Relaxed surfaces of Ti3WC4 (P63/mmc)

Miller indices refer to the conventional cell with roughly a = 3.0 Å, c = 41.0 Å. A slab's termination, or an adsorbate's site, needn't be the most stable one. Unless it was free, the lattice is the bulk crystal's, which may come from another functional.

A (1 0 -1 11) slab (80 C, 60 Ti and 20 W atoms), relaxed in r2SCAN with the first 59 atoms held:
160
Lattice="3.0249 0 0 1.5124 50.0759 0 0 0 24.9865" pbc="T T F"
C 1.512 0.006 10.584
Ti 3.025 1.557 10.607
C 1.512 3.078 10.61
Ti 3.025 4.623 10.629
C 1.512 6.144 10.632
Ti 3.025 7.682 10.646
W 1.512 48.541 10.568
C 1.512 9.21 10.654
Ti 3.025 10.738 10.661
C 1.512 12.275 10.675
Ti 3.025 13.796 10.678
C 1.512 15.341 10.697
Ti 3.025 16.863 10.7
C 1.512 18.414 10.723
W 3.025 19.954 10.739
Ti 3.025 26.343 10.964
C 1.512 30.931 10.989
Ti 3.025 35.524 11.018
C 1.512 40.128 11.054
W 3.025 44.741 11.097
C 1.512 46.39 11.189
C 3.025 24.29 11.655
Ti 1.512 28.907 11.7
C 3.025 33.494 11.725
Ti 1.512 38.081 11.749
C 3.025 42.698 11.795
C 1.512 20.598 12.26
W 3.025 22.247 12.353
C 1.512 26.86 12.396
Ti 3.025 31.463 12.431
C 1.512 36.057 12.46
Ti 3.025 40.644 12.485
Ti 1.512 0.049 12.75
W 3.025 47.034 12.71
C 1.512 48.574 12.726
C 3.025 1.571 12.753
Ti 1.512 3.115 12.772
C 3.025 4.637 12.775
Ti 1.512 6.174 12.789
C 3.025 7.702 12.796
Ti 1.512 9.23 12.803
C 3.025 10.767 12.817
Ti 1.512 12.289 12.82
C 3.025 13.834 12.839
Ti 1.512 15.355 12.842
C 3.025 16.906 12.866
W 1.512 18.446 12.882
Ti 1.512 24.836 13.107
C 3.025 29.424 13.132
Ti 1.512 34.017 13.16
C 3.025 38.62 13.196
W 1.512 43.233 13.239
C 3.025 44.882 13.332
C 1.512 22.782 13.797
Ti 3.025 27.399 13.843
C 1.512 31.986 13.867
Ti 3.025 36.573 13.891
C 1.512 41.19 13.937
C 3.025 19.09 14.403
C 3.025 26.831 7.364
Ti 1.512 31.649 7.527
C 3.025 36.333 7.511
Ti 1.512 40.969 7.611
C 3.025 45.654 7.687
C 1.512 23.465 8.091
C 1.512 29.877 8.121
W 3.025 25.149 8.235
C 1.512 39.199 8.187
Ti 3.025 34.576 8.262
Ti 3.025 43.8 8.322
C 3.025 1.365 8.356
C 3.025 4.567 8.41
C 3.025 7.676 8.435
Ti 1.512 3.115 8.527
Ti 1.512 6.159 8.545
C 3.025 10.754 8.455
C 3.025 13.824 8.485
C 3.025 16.892 8.515
C 3.025 19.978 8.492
W 1.512 0.013 8.601
Ti 1.512 9.218 8.561
Ti 1.512 12.282 8.581
Ti 1.512 15.34 8.603
Ti 1.512 18.389 8.624
C 3.025 32.409 8.64
W 1.512 21.459 8.694
Ti 1.512 27.769 8.655
Ti 1.512 37.087 8.702
C 3.025 41.658 8.774
W 1.512 46.266 8.887
C 3.025 47.994 9.05
C 1.512 25.734 9.575
Ti 3.025 30.308 9.561
C 1.512 34.983 9.554
Ti 3.025 39.549 9.616
C 1.512 44.214 9.64
C 3.025 22.047 10.185
C 3.025 28.33 10.171
W 1.512 23.704 10.305
Ti 1.512 32.952 10.308
C 3.025 37.577 10.277
Ti 1.512 42.143 10.374
W 1.512 20.741 14.49
C 3.025 25.336 14.554
Ti 1.512 29.965 14.555
C 3.025 34.537 14.628
Ti 1.512 39.149 14.633
W 1.512 45.555 14.825
C 1.512 0.054 14.918
Ti 3.025 1.605 14.898
C 1.512 3.116 14.948
Ti 3.025 4.655 14.925
Ti 3.025 7.708 14.949
Ti 3.025 13.801 14.929
C 3.025 47.082 14.888
Ti 1.512 48.627 14.872
C 1.512 6.182 14.975
C 1.512 9.249 15
Ti 3.025 10.76 14.963
C 1.512 12.314 15.016
C 1.512 15.359 14.953
W 3.025 16.942 14.956
Ti 3.025 23.358 15.249
C 1.512 27.92 15.303
Ti 3.025 32.571 15.291
W 3.025 41.795 15.32
C 1.512 37.149 15.38
C 1.512 43.471 15.393
C 3.025 21.253 15.975
Ti 1.512 25.811 16.154
C 3.025 30.466 16.194
Ti 1.512 35.049 16.207
C 3.025 39.749 16.152
C 1.512 17.638 16.465
W 3.025 19.181 16.505
Ti 3.025 28.315 16.599
C 1.512 23.677 16.677
C 1.512 32.943 16.728
Ti 3.025 37.575 16.701
W 1.512 15.418 16.927
W 3.025 44.121 16.865
Ti 1.512 0.079 16.997
Ti 1.512 3.119 17.026
Ti 3.025 47.143 16.971
C 3.025 1.585 17.118
Ti 1.512 6.179 17.051
Ti 1.512 9.244 17.071
Ti 1.512 12.306 17.076
C 1.512 45.555 17.081
C 1.512 48.611 17.086
C 3.025 4.646 17.151
C 3.025 7.725 17.176
C 3.025 10.844 17.196
C 3.025 14.067 17.208
Ti 1.512 21.868 17.196
C 3.025 26.55 17.324
Ti 1.512 31.191 17.331
W 1.512 40.599 17.347
C 3.025 35.787 17.389
C 3.025 42.097 17.465

A (1 0 -1 11) slab (80 C, 60 Ti and 20 W atoms), relaxed in r2SCAN with the first 64 atoms held:
160
Lattice="3.0249 0 0 1.5124 50.0759 0 0 0 25.2273" pbc="T T F"
C 3.025 33.335 10.6
Ti 1.512 37.952 10.645
C 1.512 1.667 10.739
C 3.025 42.539 10.67
Ti 1.512 47.125 10.694
C 1.512 29.643 11.205
W 3.025 31.292 11.298
C 1.512 35.905 11.34
Ti 3.025 40.508 11.376
C 1.512 45.101 11.405
Ti 3.025 49.689 11.43
W 1.512 6.003 11.655
C 3.025 7.543 11.671
Ti 1.512 9.094 11.695
C 3.025 10.615 11.697
Ti 1.512 12.16 11.716
C 3.025 13.682 11.719
Ti 1.512 15.219 11.733
C 3.025 16.747 11.741
Ti 1.512 18.275 11.748
C 3.025 19.812 11.762
Ti 1.512 21.334 11.765
C 3.025 22.878 11.784
Ti 1.512 24.4 11.787
C 3.025 25.951 11.811
W 1.512 27.491 11.827
Ti 1.512 33.881 12.052
C 3.025 38.468 12.076
Ti 1.512 43.062 12.105
C 3.025 47.665 12.141
W 3.025 2.202 12.184
C 1.512 3.851 12.276
C 1.512 31.827 12.742
Ti 3.025 36.444 12.788
C 1.512 41.031 12.812
Ti 3.025 45.618 12.836
C 3.025 0.159 12.882
C 3.025 28.135 13.348
W 1.512 29.784 13.44
C 3.025 34.397 13.483
Ti 1.512 39.001 13.519
C 3.025 43.594 13.548
Ti 1.512 48.182 13.572
W 3.025 4.495 13.797
C 1.512 6.035 13.813
Ti 3.025 7.586 13.837
C 1.512 9.108 13.84
Ti 3.025 10.653 13.859
C 1.512 12.174 13.862
Ti 3.025 13.711 13.876
C 1.512 15.239 13.883
Ti 3.025 16.767 13.891
C 1.512 18.305 13.905
Ti 3.025 19.826 13.908
C 1.512 21.371 13.927
Ti 3.025 22.892 13.929
C 1.512 24.443 13.953
W 3.025 25.984 13.969
Ti 3.025 32.373 14.194
C 1.512 36.961 14.219
Ti 3.025 41.554 14.248
W 1.512 0.695 14.326
C 1.512 46.158 14.284
C 3.025 2.344 14.419
C 3.025 10.363 7.326
C 3.025 13.594 7.34
C 3.025 16.715 7.36
C 3.025 19.793 7.387
C 3.025 22.852 7.424
Ti 1.512 12.13 7.46
Ti 1.512 15.196 7.465
Ti 1.512 18.262 7.485
Ti 1.512 21.324 7.512
Ti 1.512 24.365 7.544
C 3.025 25.898 7.464
C 3.025 28.938 7.466
W 1.512 9.012 7.612
Ti 1.512 27.375 7.575
W 1.512 30.344 7.719
C 1.512 0.45 7.933
Ti 1.512 36.563 7.891
C 3.025 41.3 7.877
Ti 1.512 45.886 7.935
W 3.025 5.202 8.062
C 1.512 6.766 8.105
C 1.512 34.698 8.485
C 3.025 3.303 8.554
Ti 3.025 39.542 8.606
C 1.512 44.141 8.555
Ti 3.025 48.785 8.669
C 3.025 37.352 8.973
Ti 3.025 1.192 9.092
C 3.025 31.14 9.062
Ti 1.512 42.047 9.069
C 3.025 46.621 9.06
W 1.512 32.825 9.246
C 1.512 12.126 9.519
C 1.512 15.195 9.536
W 3.025 7.485 9.58
C 1.512 9.073 9.584
Ti 3.025 10.637 9.608
Ti 3.025 13.681 9.573
Ti 3.025 16.734 9.587
C 1.512 18.265 9.562
Ti 3.025 19.788 9.609
C 1.512 21.331 9.589
Ti 3.025 22.838 9.637
C 1.512 24.395 9.62
Ti 3.025 25.895 9.664
C 1.512 27.452 9.651
W 3.025 28.995 9.694
C 1.512 39.955 9.9
Ti 3.025 35.335 9.954
Ti 3.025 44.509 9.981
C 1.512 49.17 9.969
W 1.512 3.67 10.066
C 3.025 5.346 10.159
C 3.025 30.33 14.91
Ti 1.512 34.94 14.891
C 3.025 39.523 14.995
Ti 1.512 44.139 14.958
C 3.025 48.761 14.995
C 1.512 26.707 15.405
W 3.025 28.36 15.528
C 1.512 32.897 15.645
Ti 3.025 37.551 15.648
C 1.512 42.129 15.723
Ti 3.025 46.789 15.676
W 1.512 2.989 15.869
Ti 1.512 6.065 15.913
Ti 1.512 9.11 15.932
C 3.025 4.466 16.034
C 3.025 7.555 16.021
Ti 1.512 12.166 15.956
Ti 1.512 15.23 15.976
Ti 1.512 18.294 15.992
Ti 1.512 21.349 16.002
W 1.512 24.427 16.047
C 3.025 10.624 16.051
C 3.025 13.69 16.081
C 3.025 16.755 16.098
C 3.025 19.831 16.11
C 3.025 22.922 16.123
W 1.512 49.356 16.34
C 1.512 0.885 16.485
Ti 1.512 30.824 16.558
C 3.025 35.447 16.553
Ti 1.512 40.025 16.568
C 3.025 44.755 16.653
Ti 3.025 33.299 16.944
Ti 3.025 42.549 17.01
C 1.512 28.7 17.052
C 1.512 37.921 17.076
C 1.512 47.42 17.146
C 3.025 25.493 17.298
W 1.512 26.805 17.518
C 3.025 31.572 17.705
Ti 1.512 36.172 17.681
Ti 1.512 45.56 17.73
C 3.025 40.794 17.755
